Relaxed structures from a DFT study of N2H4 adsorbed on Mo(110) precovered with 2.3 (Cp) per nm²

They can include metastable forms and reference structures, such as a clean host or a free molecule. Learned potentials proposed many of the starting structures, and made any amorphous part.

A slab (C20H24Mo100N2), relaxed in rev-vdW-DF2 with the first 50 atoms held:
146
Lattice="13.6343 0 0 -4.5448 12.8545 0 0 0 25" pbc="T T F"
Mo 0 0 6
Mo 2.727 0 6
Mo 5.454 0 6
Mo 8.181 0 6
Mo 10.907 0 6
Mo -0.909 2.571 6
Mo 1.818 2.571 6
Mo 4.545 2.571 6
Mo 7.272 2.571 6
Mo 9.998 2.571 6
Mo -1.818 5.142 6
Mo 0.909 5.142 6
Mo 3.636 5.142 6
Mo 6.363 5.142 6
Mo 9.089 5.142 6
Mo -2.727 7.713 6
Mo 0 7.713 6
Mo 2.727 7.713 6
Mo 5.454 7.713 6
Mo 8.181 7.713 6
Mo -3.636 10.284 6
Mo -0.909 10.284 6
Mo 1.818 10.284 6
Mo 4.545 10.284 6
Mo 7.272 10.284 6
Mo 0.909 1.286 8.226
Mo 3.636 1.286 8.226
Mo 6.363 1.286 8.226
Mo 9.089 1.286 8.226
Mo 11.816 1.286 8.226
Mo 0 3.856 8.226
Mo 2.727 3.856 8.226
Mo 5.454 3.856 8.226
Mo 8.181 3.856 8.226
Mo 10.907 3.856 8.226
Mo -0.909 6.427 8.226
Mo 1.818 6.427 8.226
Mo 4.545 6.427 8.226
Mo 7.272 6.427 8.226
Mo 9.999 6.427 8.226
Mo -1.818 8.998 8.226
Mo 0.909 8.998 8.226
Mo 3.636 8.998 8.226
Mo 6.363 8.998 8.226
Mo 9.089 8.998 8.226
Mo -2.727 11.569 8.226
Mo 0 11.569 8.226
Mo 2.727 11.569 8.226
Mo 5.454 11.569 8.226
Mo 8.181 11.569 8.226
Mo -0.897 2.579 10.446
Mo 7.268 2.582 10.433
Mo 9.091 5.118 10.439
Mo 2.731 7.695 10.41
Mo 10.892 7.697 10.433
Mo -0.914 10.277 10.406
Mo 7.296 10.293 10.441
Mo 0.898 12.842 10.447
Mo 6.348 12.85 10.436
Mo 2.707 0.013 10.466
Mo 8.169 0.014 10.479
Mo 13.615 0.017 10.455
Mo 1.83 2.571 10.469
Mo 4.549 2.57 10.477
Mo 10.006 2.556 10.474
Mo 0.908 5.149 10.457
Mo 3.619 5.142 10.455
Mo 6.357 5.148 10.458
Mo 11.814 5.139 10.45
Mo 0.001 7.722 10.467
Mo 5.428 7.722 10.45
Mo 8.166 7.705 10.459
Mo -3.615 10.279 10.451
Mo 1.838 10.266 10.466
Mo 4.551 10.292 10.497
Mo 9.071 1.284 12.546
Mo 0.966 8.985 12.547
Mo -2.755 11.618 12.539
Mo 8.224 11.561 12.522
Mo -0.058 3.806 12.61
Mo 2.802 3.893 12.637
Mo 5.467 3.913 12.557
Mo 8.168 3.875 12.565
Mo 1.764 6.434 12.627
Mo 7.269 6.432 12.598
Mo 10.015 6.446 12.623
Mo 4.595 6.524 12.616
Mo 5.426 11.547 12.605
Mo 0.011 11.604 12.58
Mo 11.771 1.226 12.684
Mo 0.898 1.329 12.717
Mo 3.628 1.263 12.72
Mo 6.376 1.331 12.722
Mo 10.927 3.829 12.67
Mo -0.958 6.458 12.651
Mo 9.144 8.979 12.685
Mo -1.787 9.054 12.669
Mo 6.471 9.056 12.674
Mo 2.652 11.589 12.709
Mo 3.572 8.976 12.755
C 0.054 2.628 14.63
C -1.175 3.517 14.636
C 11.118 6.763 14.64
C 6.014 7.628 14.555
C 9.89 7.641 14.643
C 4.497 7.744 14.625
C 1.108 11.787 14.644
C -0.132 12.648 14.639
C 13.184 1.231 14.728
C 11.291 2.602 14.731
C -1.352 7.688 14.718
C 10.379 9.04 14.73
C 5.495 9.91 14.684
C 4.884 1.197 14.759
C 6.585 8.955 14.837
C 4.19 9.201 14.813
C 2.257 12.715 14.772
C 11.753 1.247 14.922
N 2.708 4.589 14.861
H 3.691 4.905 14.879
H 0.896 5.452 14.945
N 1.869 5.775 14.851
C -1.818 9.043 14.904
C 6.317 1.212 14.957
H 6.508 6.741 14.989
H 0.157 0.42 15.143
H 10.325 2.919 15.138
H -0.386 7.395 15.14
H 9.779 9.855 15.147
H 5.604 10.942 15.062
H 4.26 1.986 15.191
H 1.099 10.863 15.233
H -0.99 12.323 15.237
H 3.217 12.409 15.201
H 0.872 2.905 15.306
H -1.162 4.384 15.309
H 11.098 5.883 15.29
H 3.969 7.073 15.318
H 9.048 7.329 15.268
H 11.182 0.459 15.41
H 7.493 9.123 15.416
H -1.254 9.831 15.4
H 6.865 2.005 15.462
H 2.105 6.422 15.62
H 3.477 9.509 15.587
H 2.515 3.99 15.68

A slab (C20H24Mo100N2), relaxed in rev-vdW-DF2 with the first 50 atoms held:
146
Lattice="13.6343 0 0 -4.5448 12.8545 0 0 0 25" pbc="T T F"
Mo 0 0 6
Mo 2.727 0 6
Mo 5.454 0 6
Mo 8.181 0 6
Mo 10.907 0 6
Mo -0.909 2.571 6
Mo 1.818 2.571 6
Mo 4.545 2.571 6
Mo 7.272 2.571 6
Mo 9.998 2.571 6
Mo -1.818 5.142 6
Mo 0.909 5.142 6
Mo 3.636 5.142 6
Mo 6.363 5.142 6
Mo 9.089 5.142 6
Mo -2.727 7.713 6
Mo 0 7.713 6
Mo 2.727 7.713 6
Mo 5.454 7.713 6
Mo 8.181 7.713 6
Mo -3.636 10.284 6
Mo -0.909 10.284 6
Mo 1.818 10.284 6
Mo 4.545 10.284 6
Mo 7.272 10.284 6
Mo 0.909 1.286 8.226
Mo 3.636 1.286 8.226
Mo 6.363 1.286 8.226
Mo 9.089 1.286 8.226
Mo 11.816 1.286 8.226
Mo 0 3.856 8.226
Mo 2.727 3.856 8.226
Mo 5.454 3.856 8.226
Mo 8.181 3.856 8.226
Mo 10.907 3.856 8.226
Mo -0.909 6.427 8.226
Mo 1.818 6.427 8.226
Mo 4.545 6.427 8.226
Mo 7.272 6.427 8.226
Mo 9.999 6.427 8.226
Mo -1.818 8.998 8.226
Mo 0.909 8.998 8.226
Mo 3.636 8.998 8.226
Mo 6.363 8.998 8.226
Mo 9.089 8.998 8.226
Mo -2.727 11.569 8.226
Mo 0 11.569 8.226
Mo 2.727 11.569 8.226
Mo 5.454 11.569 8.226
Mo 8.181 11.569 8.226
Mo 0.004 0.006 10.42
Mo 5.46 0.006 10.432
Mo 1.79 2.57 10.431
Mo 9.996 2.564 10.432
Mo 0.908 5.141 10.445
Mo 3.623 5.123 10.433
Mo -1.81 5.164 10.446
Mo 0.009 7.72 10.446
Mo 5.449 7.7 10.404
Mo -0.902 10.278 10.428
Mo 1.805 10.301 10.435
Mo 4.544 10.276 10.441
Mo 7.273 10.266 10.441
Mo 2.747 -0.001 10.469
Mo 8.185 0.001 10.479
Mo 4.543 2.559 10.467
Mo 7.268 2.573 10.473
Mo 12.702 2.578 10.471
Mo 9.114 5.127 10.45
Mo 6.35 5.152 10.464
Mo -2.729 7.725 10.467
Mo 2.733 7.714 10.474
Mo 8.199 7.692 10.462
Mo -3.633 10.284 10.485
Mo 6.37 12.848 10.487
Mo 8.154 3.893 12.531
Mo 7.327 6.405 12.542
Mo 3.626 9.047 12.543
Mo 2.755 11.52 12.532
Mo 0.92 1.3 12.551
Mo 3.662 1.297 12.575
Mo 9.109 1.251 12.64
Mo 11.814 1.265 12.553
Mo 2.741 3.88 12.618
Mo -0.922 6.382 12.594
Mo 6.387 9.017 12.567
Mo -2.739 11.638 12.563
Mo 6.307 1.306 12.663
Mo 10.874 3.812 12.7
Mo -0.034 3.869 12.661
Mo 5.43 3.871 12.709
Mo 1.864 6.402 12.651
Mo 10.043 6.419 12.714
Mo 4.583 6.469 12.676
Mo -1.784 9.044 12.685
Mo 0.923 9.007 12.656
Mo 9.057 8.978 12.697
Mo 5.45 11.507 12.716
Mo 0.013 11.57 12.69
Mo 8.21 11.598 12.717
C 3.891 4.168 14.643
C 2.648 5.02 14.638
C -0.8 5.303 14.637
C -2.061 6.126 14.643
C 7.423 9.201 14.624
C 6.19 10.068 14.636
C -1.607 10.913 14.605
C -1.234 3.886 14.723
C 5.036 5.11 14.732
C 3.11 6.43 14.718
C 8.582 10.122 14.745
N 7.006 1.012 14.837
N 8.392 1.467 14.847
C 10.447 5.171 14.758
C -0.242 9.03 14.766
C -1.647 9.452 14.817
C 0.606 10.232 14.791
C -0.247 11.414 14.849
C 6.667 11.465 14.767
C 10.968 3.831 14.93
C 4.545 6.46 14.905
H -2.469 11.55 14.89
C 8.102 11.473 14.947
H 8.351 2.492 14.958
H 2.491 12.844 14.97
H -0.592 3.092 15.123
H 6.008 4.82 15.142
H 2.489 7.235 15.126
H 9.48 5.455 15.181
H 0.081 8.092 15.223
H 7.413 8.28 15.217
H 5.326 9.739 15.223
H 9.526 9.803 15.191
H 1.616 10.219 15.205
H 6.054 12.258 15.207
H 3.885 3.268 15.266
H 1.819 4.698 15.276
H 0.023 5.644 15.275
H -2.073 7.027 15.259
H 5.091 7.259 15.406
H 10.472 3.033 15.479
H -2.356 8.978 15.502
H -0.032 12.297 15.453
H 8.655 12.259 15.459
H 8.909 1.054 15.64
H 6.463 1.444 15.602

A slab (C20H24Mo100N2), relaxed in rev-vdW-DF2 with the first 50 atoms held:
146
Lattice="13.6343 0 0 -4.5448 12.8545 0 0 0 25" pbc="T T F"
Mo 0 0 6
Mo 2.727 0 6
Mo 5.454 0 6
Mo 8.181 0 6
Mo 10.907 0 6
Mo -0.909 2.571 6
Mo 1.818 2.571 6
Mo 4.545 2.571 6
Mo 7.272 2.571 6
Mo 9.998 2.571 6
Mo -1.818 5.142 6
Mo 0.909 5.142 6
Mo 3.636 5.142 6
Mo 6.363 5.142 6
Mo 9.089 5.142 6
Mo -2.727 7.713 6
Mo 0 7.713 6
Mo 2.727 7.713 6
Mo 5.454 7.713 6
Mo 8.181 7.713 6
Mo -3.636 10.284 6
Mo -0.909 10.284 6
Mo 1.818 10.284 6
Mo 4.545 10.284 6
Mo 7.272 10.284 6
Mo 0.909 1.286 8.226
Mo 3.636 1.286 8.226
Mo 6.363 1.286 8.226
Mo 9.089 1.286 8.226
Mo 11.816 1.286 8.226
Mo 0 3.856 8.226
Mo 2.727 3.856 8.226
Mo 5.454 3.856 8.226
Mo 8.181 3.856 8.226
Mo 10.907 3.856 8.226
Mo -0.909 6.427 8.226
Mo 1.818 6.427 8.226
Mo 4.545 6.427 8.226
Mo 7.272 6.427 8.226
Mo 9.999 6.427 8.226
Mo -1.818 8.998 8.226
Mo 0.909 8.998 8.226
Mo 3.636 8.998 8.226
Mo 6.363 8.998 8.226
Mo 9.089 8.998 8.226
Mo -2.727 11.569 8.226
Mo 0 11.569 8.226
Mo 2.727 11.569 8.226
Mo 5.454 11.569 8.226
Mo 8.181 11.569 8.226
Mo 10.889 0.026 10.435
Mo 1.824 2.587 10.441
Mo 7.261 2.562 10.443
Mo 3.662 5.141 10.44
Mo 11.818 5.122 10.447
Mo 9.088 5.16 10.446
Mo -0.02 7.737 10.45
Mo 2.717 7.708 10.448
Mo -0.89 10.291 10.423
Mo 4.559 10.298 10.435
Mo 0.899 12.845 10.448
Mo 9.082 12.842 10.447
Mo 2.709 0.006 10.462
Mo 8.175 0.006 10.458
Mo -0.893 2.555 10.451
Mo 4.547 2.566 10.459
Mo 9.981 2.59 10.459
Mo 6.382 5.136 10.459
Mo 0.915 5.158 10.457
Mo 5.429 7.723 10.456
Mo 8.164 7.726 10.474
Mo 10.895 7.711 10.515
Mo -3.605 10.257 10.479
Mo 1.846 10.281 10.456
Mo 7.29 10.286 10.463
Mo 11.767 1.28 12.547
Mo 10.938 3.83 12.525
Mo 7.248 6.461 12.549
Mo -0.038 11.585 12.542
Mo 8.192 11.584 12.537
Mo 6.376 1.305 12.621
Mo 2.715 3.833 12.614
Mo 1.818 6.424 12.566
Mo 4.556 6.391 12.552
Mo 10.003 6.467 12.617
Mo 0.837 8.942 12.594
Mo -2.711 11.532 12.571
Mo 2.719 11.517 12.644
Mo 5.432 11.562 12.615
Mo 0.875 1.244 12.71
Mo 3.585 1.298 12.669
Mo 9.04 1.312 12.675
Mo 0.033 3.805 12.689
Mo 5.492 3.835 12.669
Mo 8.213 3.911 12.695
Mo -0.926 6.338 12.659
Mo 3.592 8.973 12.697
Mo 6.314 9.024 12.687
Mo 9.035 9.024 12.737
Mo -1.795 9.082 12.809
C 0.362 7.266 14.509
C 7.5 1.586 14.641
C 6.268 2.454 14.643
C 1.548 3.598 14.648
C -0.218 8.673 14.617
C 5.594 10.376 14.645
C 2.346 1.347 14.747
C 8.658 2.512 14.743
C 2.797 2.76 14.657
C 6.75 3.855 14.745
C -1.968 7.062 14.719
C 5.06 8.989 14.723
C 3.204 10.41 14.719
C 4.4 11.287 14.651
C 0.409 2.65 14.751
C -0.723 6.314 14.81
C 0.916 1.308 14.946
C 8.18 3.86 14.941
H 1.357 7.05 14.937
C -1.679 8.513 14.878
C 3.62 9.034 14.909
N 8.89 9.222 15.015
H 2.982 0.546 15.139
H 9.629 2.205 15.145
H 6.131 4.665 15.143
H 10.725 6.655 15.117
H 5.633 8.158 15.145
H 2.25 10.757 15.133
H -0.565 2.932 15.163
H 7.995 7.46 15.22
H 0.296 9.433 15.222
H 8.217 9.982 15.174
H 7.479 0.692 15.272
H 5.434 2.134 15.274
H 3.623 3.096 15.29
H 1.544 4.511 15.251
H 9.822 9.567 15.273
H 6.425 10.68 15.294
H 4.447 12.177 15.285
H 0.375 0.505 15.442
H 8.743 4.657 15.422
H -0.592 5.403 15.395
H 3.051 8.284 15.456
H -2.109 9.055 15.73
N 8.595 8.049 15.818
H 8.056 8.327 16.646

A slab (C20H24Mo100N2), relaxed in rev-vdW-DF2 with the first 50 atoms held:
146
Lattice="13.6343 0 0 -4.5448 12.8545 0 0 0 25" pbc="T T F"
Mo 0 0 6
Mo 2.727 0 6
Mo 5.454 0 6
Mo 8.181 0 6
Mo 10.907 0 6
Mo -0.909 2.571 6
Mo 1.818 2.571 6
Mo 4.545 2.571 6
Mo 7.272 2.571 6
Mo 9.998 2.571 6
Mo -1.818 5.142 6
Mo 0.909 5.142 6
Mo 3.636 5.142 6
Mo 6.363 5.142 6
Mo 9.089 5.142 6
Mo -2.727 7.713 6
Mo 0 7.713 6
Mo 2.727 7.713 6
Mo 5.454 7.713 6
Mo 8.181 7.713 6
Mo -3.636 10.284 6
Mo -0.909 10.284 6
Mo 1.818 10.284 6
Mo 4.545 10.284 6
Mo 7.272 10.284 6
Mo 0.909 1.286 8.226
Mo 3.636 1.286 8.226
Mo 6.363 1.286 8.226
Mo 9.089 1.286 8.226
Mo 11.816 1.286 8.226
Mo 0 3.856 8.226
Mo 2.727 3.856 8.226
Mo 5.454 3.856 8.226
Mo 8.181 3.856 8.226
Mo 10.907 3.856 8.226
Mo -0.909 6.427 8.226
Mo 1.818 6.427 8.226
Mo 4.545 6.427 8.226
Mo 7.272 6.427 8.226
Mo 9.999 6.427 8.226
Mo -1.818 8.998 8.226
Mo 0.909 8.998 8.226
Mo 3.636 8.998 8.226
Mo 6.363 8.998 8.226
Mo 9.089 8.998 8.226
Mo -2.727 11.569 8.226
Mo 0 11.569 8.226
Mo 2.727 11.569 8.226
Mo 5.454 11.569 8.226
Mo 8.181 11.569 8.226
Mo 0.02 0.011 10.432
Mo 4.532 2.558 10.447
Mo 9.989 2.569 10.407
Mo 12.704 2.566 10.431
Mo 6.368 5.148 10.444
Mo 0.016 7.721 10.411
Mo 8.173 7.697 10.444
Mo -3.643 10.305 10.44
Mo 1.834 10.281 10.427
Mo -1.814 12.853 10.392
Mo 8.186 0.002 10.472
Mo 1.804 2.586 10.468
Mo 7.272 2.571 10.475
Mo -1.809 5.129 10.459
Mo 0.927 5.133 10.485
Mo 3.661 5.142 10.461
Mo 9.103 5.136 10.465
Mo -2.724 7.718 10.463
Mo 2.708 7.705 10.468
Mo 5.435 7.732 10.477
Mo -0.897 10.273 10.453
Mo 4.529 10.285 10.466
Mo 7.269 10.281 10.494
Mo 0.922 12.837 10.457
Mo 6.367 12.841 10.49
Mo 0.882 1.316 12.549
Mo 11.863 1.291 12.537
Mo -0.064 11.57 12.539
Mo 3.644 1.284 12.599
Mo 9.107 1.351 12.642
Mo 8.22 3.848 12.569
Mo 10.946 3.919 12.649
Mo 1.833 6.383 12.588
Mo 7.304 6.392 12.554
Mo -0.859 6.504 12.571
Mo 4.552 6.479 12.571
Mo -1.839 9.009 12.571
Mo 6.382 9.042 12.631
Mo -2.75 11.549 12.602
Mo 6.301 1.289 12.685
Mo 2.767 3.804 12.705
Mo 5.479 3.897 12.706
Mo 9.994 6.351 12.672
Mo 9.079 8.913 12.654
Mo 0.907 9.033 12.682
Mo 3.633 8.968 12.7
Mo 2.712 11.567 12.705
Mo 5.452 11.591 12.653
Mo -0.019 3.803 12.784
Mo 8.228 11.644 12.793
C -3.255 9.839 14.515
C 4.775 1.547 14.638
C 3.521 2.394 14.642
C 11.233 5.27 14.62
C 0.966 10.71 14.559
C -3.855 11.239 14.605
C 5.913 2.496 14.748
C 12.045 3.986 14.676
C -1.407 6.375 14.741
C 8.046 9.612 14.708
N 9.249 0.734 14.848
C 3.976 3.802 14.751
C -0.076 5.795 14.757
C 2.298 8.829 14.802
C 9.301 8.876 14.809
C 0.91 9.264 14.836
C 3.176 10.003 14.789
C 2.341 11.23 14.828
H 0.085 11.329 14.836
N 5.399 12.313 14.843
C 5.408 3.839 14.941
C -0.167 4.333 14.892
C 8.317 11.072 14.871
H 6.418 12.5 14.87
H 8.254 0.514 15.002
H -2.268 9.651 14.973
H 7.115 9.173 15.104
H 6.872 2.222 15.196
H 11.65 3.115 15.209
H 3.345 4.597 15.165
H 0.786 6.34 15.16
H 2.624 7.87 15.209
H -3.343 12.011 15.196
H 4.778 0.647 15.261
H 2.675 2.059 15.252
H 10.344 5.32 15.266
H -1.648 7.291 15.284
H 4.156 9.951 15.268
H 5.952 4.642 15.433
H 9.441 7.959 15.385
H 0.138 8.769 15.429
H 9.598 1.357 15.589
H 0.456 3.788 15.606
H 5.119 11.733 15.649
H 7.899 11.587 15.748
H 2.47 11.941 15.66
